Relaxed surfaces of CaPd2As2 (Pccn)

Miller indices refer to the conventional cell with roughly a = 4.4 Å, b = 10.0 Å, c = 8.7 Å. A slab's termination, or an adsorbate's site, needn't be the most stable one. Unless it was free, the lattice is the bulk crystal's, which may come from another functional.

A (130) slab (32 As, 16 Ca and 32 Pd atoms), relaxed in r2SCAN:
80
Lattice="8.6452 0 0 0 16.5154 0 0 0 24.6493" pbc="T T F"
As 3.337 0.321 8.083
As 7.662 0.324 8.073
Pd 3.363 2.866 8.15
Pd 7.679 2.869 8.149
As 0.983 8.582 8.073
As 5.308 8.578 8.083
Pd 0.966 11.127 8.149
Pd 5.282 11.124 8.15
As 1.193 3.916 8.37
As 5.515 3.931 8.356
As 3.131 12.189 8.356
As 7.452 12.174 8.37
Ca 3.322 6.265 8.494
Ca 7.643 6.265 8.495
Ca 1.003 14.522 8.495
Ca 5.323 14.523 8.494
Pd 1.198 1.271 8.808
Pd 5.522 1.269 8.82
Pd 3.123 9.526 8.82
Pd 7.447 9.529 8.808
Pd 5.656 7.643 10.407
Pd 1.337 7.651 10.392
Pd 2.989 15.901 10.407
Pd 7.309 15.909 10.392
As 1.132 5.165 10.558
As 5.452 5.156 10.554
As 3.193 13.414 10.554
As 7.513 13.422 10.558
Ca 3.163 2.713 11.026
Ca 7.493 2.713 11.028
Ca 1.152 10.97 11.028
Ca 5.483 10.971 11.026
As 0.89 0.35 11.263
As 5.212 0.354 11.259
As 3.433 8.612 11.259
As 7.755 8.607 11.263
Pd 3.305 6.006 11.681
Pd 7.621 5.993 11.678
Pd 1.024 14.251 11.678
Pd 5.341 14.264 11.681
Pd 1.024 4.411 12.972
Pd 5.341 4.398 12.968
Pd 3.305 12.656 12.968
Pd 7.621 12.669 12.972
As 0.89 1.797 13.386
As 5.212 1.793 13.39
As 3.433 10.051 13.39
As 7.755 10.055 13.386
Ca 1.152 7.692 13.621
Ca 5.483 7.692 13.623
Ca 3.163 15.949 13.623
Ca 7.493 15.95 13.621
As 3.193 5.249 14.096
As 7.513 5.24 14.092
As 1.132 13.498 14.092
As 5.452 13.506 14.096
Pd 2.989 2.761 14.243
Pd 5.656 11.019 14.243
Pd 7.309 2.753 14.257
Pd 1.337 11.011 14.257
Pd 1.198 0.876 15.841
Pd 5.522 0.878 15.829
Pd 3.123 9.136 15.829
Pd 7.447 9.134 15.841
Ca 1.003 4.14 16.155
Ca 5.323 4.139 16.155
Ca 3.322 12.397 16.155
Ca 7.643 12.398 16.155
As 3.131 6.474 16.293
As 7.452 6.488 16.279
As 1.193 14.746 16.279
As 5.515 14.731 16.293
Pd 0.966 7.535 16.5
Pd 5.282 7.538 16.5
Pd 3.363 15.796 16.5
Pd 7.679 15.793 16.5
As 3.337 1.826 16.566
As 7.662 1.823 16.576
As 0.983 10.08 16.576
As 5.308 10.084 16.566

A (032) slab (32 As, 16 Ca and 32 Pd atoms), relaxed in r2SCAN with the first 40 atoms held:
80
Lattice="4.3695 0 0 0 32.8077 0 0 0 24.4943" pbc="T T F"
Pd 1.401 2.479 10.157
Pd 0.784 18.882 10.157
Pd 2.968 10.887 10.317
Pd 3.586 27.291 10.317
As 0.86 4.959 10.49
As 1.324 21.363 10.49
As 3.045 13.362 10.646
As 3.509 29.766 10.646
Ca 3.277 7.482 10.896
Ca 3.277 23.886 10.896
Ca 1.092 15.756 10.951
Ca 1.092 32.16 10.951
As 0.86 9.876 11.201
As 1.324 26.28 11.201
As 3.509 1.875 11.357
As 3.045 18.279 11.357
Pd 0.784 12.351 11.53
Pd 1.401 28.755 11.53
Pd 2.968 4.356 11.69
Pd 3.586 20.76 11.69
Pd 0.784 5.896 12.804
Pd 1.401 22.3 12.804
Pd 3.586 14.304 12.964
Pd 2.968 30.708 12.964
As 1.324 8.376 13.137
As 0.86 24.78 13.137
As 3.045 0.376 13.293
As 3.509 16.779 13.293
Ca 3.277 10.899 13.543
Ca 3.277 27.303 13.543
Ca 1.092 2.769 13.599
Ca 1.092 19.173 13.599
As 1.324 13.293 13.848
As 0.86 29.697 13.848
As 3.045 5.292 14.004
As 3.509 21.696 14.004
Pd 1.401 15.768 14.177
Pd 0.784 32.172 14.177
Pd 3.586 7.773 14.337
Pd 2.968 24.177 14.337
As 1.188 1.685 7.855
As 0.997 18.089 7.855
As 3.418 9.877 8.041
As 3.136 26.281 8.041
Pd 3.423 7.357 8.061
Pd 0.979 15.617 8.127
Pd 3.131 23.761 8.061
Pd 1.206 32.021 8.127
As 1.225 6.32 8.322
As 0.96 22.724 8.322
Ca 3.344 4 8.37
As 3.162 14.556 8.405
Ca 3.21 20.404 8.37
As 3.393 30.96 8.405
Ca 0.956 12.241 8.457
Ca 1.229 28.645 8.457
Pd 3.393 0.865 8.842
Pd 1.265 8.939 8.772
Pd 3.161 17.268 8.842
Pd 0.92 25.342 8.772
Pd 3.45 1.313 15.723
Pd 1.208 9.387 15.652
Pd 3.105 17.717 15.723
Pd 0.976 25.791 15.652
Ca 3.414 14.414 16.038
Ca 3.141 30.818 16.038
Ca 1.159 6.251 16.125
As 1.208 12.099 16.09
Ca 1.026 22.655 16.125
As 0.977 28.503 16.09
As 3.41 3.931 16.173
As 3.144 20.335 16.173
Pd 1.239 2.894 16.434
Pd 3.391 11.039 16.367
Pd 0.946 19.298 16.434
Pd 3.163 27.442 16.367
As 1.233 0.375 16.453
As 0.951 16.778 16.453
As 3.373 8.567 16.639
As 3.182 24.97 16.639

A (021) slab (24 As, 12 Ca and 24 Pd atoms), relaxed in r2SCAN with the first 25 atoms held:
60
Lattice="4.3695 0 0 0 19.997 0 0 0 28.1049" pbc="T T F"
Pd 1.401 2.706 11.853
As 0.86 5.208 11.855
Ca 3.277 7.763 11.923
As 0.86 10.176 11.909
Pd 0.784 12.673 11.907
As 3.509 2.267 13.122
Pd 2.968 4.769 13.124
Pd 3.586 14.799 13.07
As 3.509 17.296 13.068
Ca 1.092 19.709 13.054
Pd 0.784 6.443 14.025
As 1.324 8.946 14.026
Ca 3.277 11.501 14.094
As 1.324 13.914 14.08
Pd 1.401 16.411 14.078
As 3.045 1.036 15.24
Ca 1.092 3.449 15.226
Pd 2.968 18.536 15.242
As 3.045 6.004 15.294
Pd 3.586 8.507 15.295
Pd 0.784 0.151 16.25
Pd 1.401 10.181 16.196
As 0.86 12.683 16.198
Ca 3.277 15.238 16.266
As 0.86 17.651 16.252
As 1.093 17.926 7.831
Ca 3.356 0.115 8.064
Pd 1.066 15.368 8.117
As 3.245 14.372 8.451
Pd 3.265 17.017 8.549
As 3.411 9.76 8.826
Ca 0.983 12.119 8.887
Pd 3.414 7.259 9.142
As 1.159 1.802 9.431
As 1.217 6.269 9.542
Pd 1.258 8.923 9.654
Ca 3.335 3.964 9.867
Pd 1.238 19.339 10.016
As 3.059 13.555 10.842
As 3.405 18.361 10.817
Ca 1.189 16.041 10.909
Pd 3.451 0.947 11.013
Pd 2.951 11.057 10.972
Ca 1.13 7.225 17.274
Pd 2.94 12.2 17.427
Pd 3.631 2.209 17.487
As 3.457 9.718 17.506
As 3.658 4.725 17.553
Ca 3.211 18.998 18.291
As 1.394 1.365 18.418
Pd 1.538 3.84 18.391
Pd 1.031 14.082 18.552
As 1.033 16.764 18.632
Pd 3.221 15.782 19.058
Ca 0.977 11.06 19.418
Pd 2.918 6.162 19.516
As 3.216 13.35 19.581
As 2.958 8.763 19.85
Pd 0.765 7.765 20.115
As 0.747 5.305 20.224

A (011) slab (16 As, 8 Ca and 16 Pd atoms), relaxed in r2SCAN with the first 14 atoms held:
40
Lattice="4.3695 0 0 0 13.2538 0 0 0 28.1661" pbc="T T F"
Pd 1.401 9.668 12.227
Pd 1.401 2.994 12.267
Ca 1.092 6.446 12.38
As 0.86 12.032 13.048
As 3.509 8.837 13.282
Ca 3.277 1.169 13.95
Pd 2.968 4.621 14.063
Pd 2.968 11.201 14.103
As 0.86 3.454 14.727
As 3.045 6.981 14.879
Pd 0.784 5.813 15.543
Pd 0.784 12.487 15.503
Ca 1.092 9.265 15.657
As 1.324 1.597 16.324
Pd 3.145 12.141 7.91
As 0.97 11.094 8.03
As 3.16 1.33 8.389
Pd 0.945 0.273 8.889
Ca 1.219 3.567 9.23
Pd 1.147 6.878 9.547
As 3.339 5.794 9.619
As 1.125 9.37 9.795
Pd 3.334 8.338 10.582
Ca 3.332 11.601 10.72
Pd 3.645 1.792 10.846
As 1.388 0.644 11.385
As 3.509 4.179 11.562
As 3.099 11.601 16.582
Ca 3.248 3.982 17.113
Pd 3.573 0.759 17.322
Pd 3.605 7.49 17.324
As 1.36 6.255 17.988
As 3.526 9.813 18.534
Pd 1.364 8.692 18.651
Ca 1.193 12.097 18.821
Pd 1.291 1.94 18.932
As 3.456 0.954 19.775
Pd 3.47 3.457 19.893
As 1.283 4.595 19.975
Ca 3.49 6.657 20.079
